Relaxed structures from a DFT study of SiCl adsorbed on Ru(0001) precovered with 15.7 Si per nm²

They can include metastable forms and reference structures, such as a clean host or a free molecule. Learned potentials proposed many of the starting structures, and made any amorphous part.

A slab (ClRu64Si17), relaxed in rev-vdW-DF2 with the first 32 atoms held:
82
Lattice="10.8425 0 0 -5.4212 9.3898 0 0 0 25" pbc="T T F"
Ru 0 1.565 6
Ru 2.711 1.565 6
Ru 5.421 1.565 6
Ru 8.132 1.565 6
Ru -1.355 3.912 6
Ru 1.355 3.912 6
Ru 4.066 3.912 6
Ru 6.777 3.912 6
Ru -2.711 6.26 6
Ru 0 6.26 6
Ru 2.711 6.26 6
Ru 5.421 6.26 6
Ru -4.066 8.607 6
Ru -1.355 8.607 6
Ru 1.355 8.607 6
Ru 4.066 8.607 6
Ru 1.355 0.783 8.138
Ru 4.066 0.783 8.138
Ru 6.777 0.783 8.138
Ru 9.487 0.783 8.138
Ru 0 3.13 8.138
Ru 2.711 3.13 8.138
Ru 5.421 3.13 8.138
Ru 8.132 3.13 8.138
Ru -1.355 5.477 8.138
Ru 1.355 5.477 8.138
Ru 4.066 5.477 8.138
Ru 6.777 5.477 8.138
Ru -2.711 7.825 8.138
Ru 0 7.825 8.138
Ru 2.711 7.825 8.138
Ru 5.421 7.825 8.138
Ru 0.002 1.558 10.236
Ru 2.72 1.56 10.235
Ru -1.349 3.909 10.238
Ru 1.362 3.914 10.236
Ru 4.071 3.907 10.237
Ru -4.059 8.606 10.237
Ru 1.362 8.603 10.241
Ru 5.426 1.562 10.252
Ru 8.14 1.562 10.254
Ru 6.783 3.92 10.257
Ru -2.714 6.251 10.257
Ru 0.006 6.254 10.254
Ru 2.716 6.254 10.254
Ru 5.437 6.251 10.258
Ru -1.35 8.605 10.252
Ru 4.074 8.606 10.254
Ru 1.357 0.794 12.373
Ru 4.069 0.781 12.409
Ru 6.776 0.776 12.387
Ru 9.483 0.782 12.422
Ru 0.01 3.124 12.376
Ru 2.701 3.123 12.373
Ru 5.399 3.119 12.401
Ru 8.15 3.119 12.4
Ru -1.337 5.467 12.401
Ru 1.354 5.481 12.421
Ru 4.047 5.462 12.401
Ru -2.712 7.85 12.401
Ru 0.006 7.828 12.387
Ru 2.709 7.826 12.39
Ru 5.426 7.849 12.401
Ru 6.777 5.477 12.473
Si 6.774 3.7 14.293
Si -2.526 6.368 14.294
Si 5.256 6.355 14.287
Si 5.428 1.528 14.415
Si 8.135 1.53 14.419
Si 0.016 1.567 14.406
Si 2.723 1.558 14.404
Si 3.965 3.839 14.388
Si -1.25 3.851 14.378
Si 1.361 3.898 14.406
Si 0.033 6.275 14.419
Si 2.696 6.261 14.416
Si -1.32 8.62 14.415
Si 1.37 8.599 14.402
Si 4.057 8.62 14.416
Si -4.053 8.732 14.388
Si 6.784 5.474 15.813
Cl 6.784 5.471 17.876

A slab (ClRu64Si17), relaxed in rev-vdW-DF2 with the first 32 atoms held:
82
Lattice="10.8425 0 0 -5.4212 9.3898 0 0 0 25" pbc="T T F"
Ru 0 1.565 6
Ru 2.711 1.565 6
Ru 5.421 1.565 6
Ru 8.132 1.565 6
Ru -1.355 3.912 6
Ru 1.355 3.912 6
Ru 4.066 3.912 6
Ru 6.777 3.912 6
Ru -2.711 6.26 6
Ru 0 6.26 6
Ru 2.711 6.26 6
Ru 5.421 6.26 6
Ru -4.066 8.607 6
Ru -1.355 8.607 6
Ru 1.355 8.607 6
Ru 4.066 8.607 6
Ru 1.355 0.783 8.138
Ru 4.066 0.783 8.138
Ru 6.777 0.783 8.138
Ru 9.487 0.783 8.138
Ru 0 3.13 8.138
Ru 2.711 3.13 8.138
Ru 5.421 3.13 8.138
Ru 8.132 3.13 8.138
Ru -1.355 5.477 8.138
Ru 1.355 5.477 8.138
Ru 4.066 5.477 8.138
Ru 6.777 5.477 8.138
Ru -2.711 7.825 8.138
Ru 0 7.825 8.138
Ru 2.711 7.825 8.138
Ru 5.421 7.825 8.138
Ru 5.428 1.564 10.236
Ru -1.35 3.917 10.242
Ru 1.362 3.915 10.24
Ru 4.075 3.908 10.236
Ru 6.781 3.907 10.236
Ru -2.698 6.253 10.242
Ru 2.711 6.253 10.24
Ru -1.343 8.6 10.242
Ru 1.354 8.6 10.242
Ru 0.008 1.549 10.254
Ru 2.708 1.557 10.254
Ru 8.146 1.557 10.255
Ru 0.005 6.257 10.252
Ru 5.427 6.266 10.254
Ru -4.072 8.611 10.256
Ru 4.084 8.609 10.254
Ru 4.079 0.789 12.37
Ru 6.767 0.785 12.373
Ru 2.719 3.139 12.371
Ru 5.422 3.129 12.402
Ru 8.125 3.138 12.373
Ru 0.001 3.154 12.361
Ru -1.365 5.471 12.444
Ru 1.364 5.472 12.427
Ru 4.062 5.466 12.372
Ru 6.778 5.462 12.37
Ru -2.692 7.814 12.362
Ru 0 7.836 12.444
Ru 2.69 7.812 12.361
Ru 1.365 0.791 12.477
Ru 9.479 0.787 12.47
Ru 5.419 7.812 12.477
Si 0.006 1.754 14.315
Si -3.904 8.515 14.311
Si 3.906 8.507 14.315
Si 2.769 1.597 14.368
Si 5.433 1.573 14.411
Si 8.096 1.586 14.37
Si -1.401 3.929 14.418
Si 1.428 3.932 14.412
Si 4.085 3.903 14.415
Si 6.777 3.896 14.411
Si -2.726 6.193 14.413
Si 2.729 6.188 14.412
Si 5.424 6.194 14.368
Si 0.014 6.252 14.434
Si 1.319 8.641 14.418
Si -1.306 8.652 14.413
Si 0.001 0 15.883
Cl 10.832 0.007 17.93

A slab (Ru64Si16), relaxed in rev-vdW-DF2 with the first 32 atoms held:
80
Lattice="10.8425 0 0 -5.4212 9.3898 0 0 0 25" pbc="T T F"
Ru 0 1.565 6
Ru 2.711 1.565 6
Ru 5.421 1.565 6
Ru 8.132 1.565 6
Ru -1.355 3.912 6
Ru 1.355 3.912 6
Ru 4.066 3.912 6
Ru 6.777 3.912 6
Ru -2.711 6.26 6
Ru 0 6.26 6
Ru 2.711 6.26 6
Ru 5.421 6.26 6
Ru -4.066 8.607 6
Ru -1.355 8.607 6
Ru 1.355 8.607 6
Ru 4.066 8.607 6
Ru 1.355 0.783 8.138
Ru 4.066 0.783 8.138
Ru 6.777 0.783 8.138
Ru 9.487 0.783 8.138
Ru 0 3.13 8.138
Ru 2.711 3.13 8.138
Ru 5.421 3.13 8.138
Ru 8.132 3.13 8.138
Ru -1.355 5.477 8.138
Ru 1.355 5.477 8.138
Ru 4.066 5.477 8.138
Ru 6.777 5.477 8.138
Ru -2.711 7.825 8.138
Ru 0 7.825 8.138
Ru 2.711 7.825 8.138
Ru 5.421 7.825 8.138
Ru 0.006 1.562 10.243
Ru 2.717 1.561 10.243
Ru 5.427 1.561 10.243
Ru 8.138 1.561 10.243
Ru -1.349 3.909 10.243
Ru 1.361 3.909 10.243
Ru 4.072 3.909 10.243
Ru 6.782 3.909 10.243
Ru -2.704 6.257 10.243
Ru 0.006 6.257 10.243
Ru 2.717 6.257 10.243
Ru 5.427 6.256 10.243
Ru -4.06 8.604 10.243
Ru -1.349 8.604 10.243
Ru 1.362 8.604 10.243
Ru 4.072 8.604 10.243
Ru 1.355 0.783 12.396
Ru 4.065 0.783 12.396
Ru 6.777 0.782 12.396
Ru 9.487 0.783 12.395
Ru -0.001 3.13 12.396
Ru 2.71 3.13 12.396
Ru 5.421 3.13 12.397
Ru 8.132 3.13 12.396
Ru -1.355 5.478 12.396
Ru 1.355 5.477 12.394
Ru 4.066 5.477 12.396
Ru 6.777 5.478 12.394
Ru -2.711 7.825 12.397
Ru 0 7.825 12.396
Ru 2.71 7.825 12.396
Ru 5.421 7.825 12.396
Si 0.009 1.561 14.415
Si 2.721 1.559 14.415
Si 5.432 1.56 14.414
Si 8.144 1.557 14.415
Si -1.348 3.908 14.415
Si 1.363 3.907 14.415
Si 4.075 3.907 14.414
Si 6.786 3.908 14.413
Si -2.7 6.254 14.413
Si 0.013 6.254 14.415
Si 2.722 6.254 14.414
Si 5.434 6.253 14.415
Si -4.057 8.602 14.415
Si -1.346 8.601 14.414
Si 1.365 8.602 14.416
Si 4.076 8.6 14.414
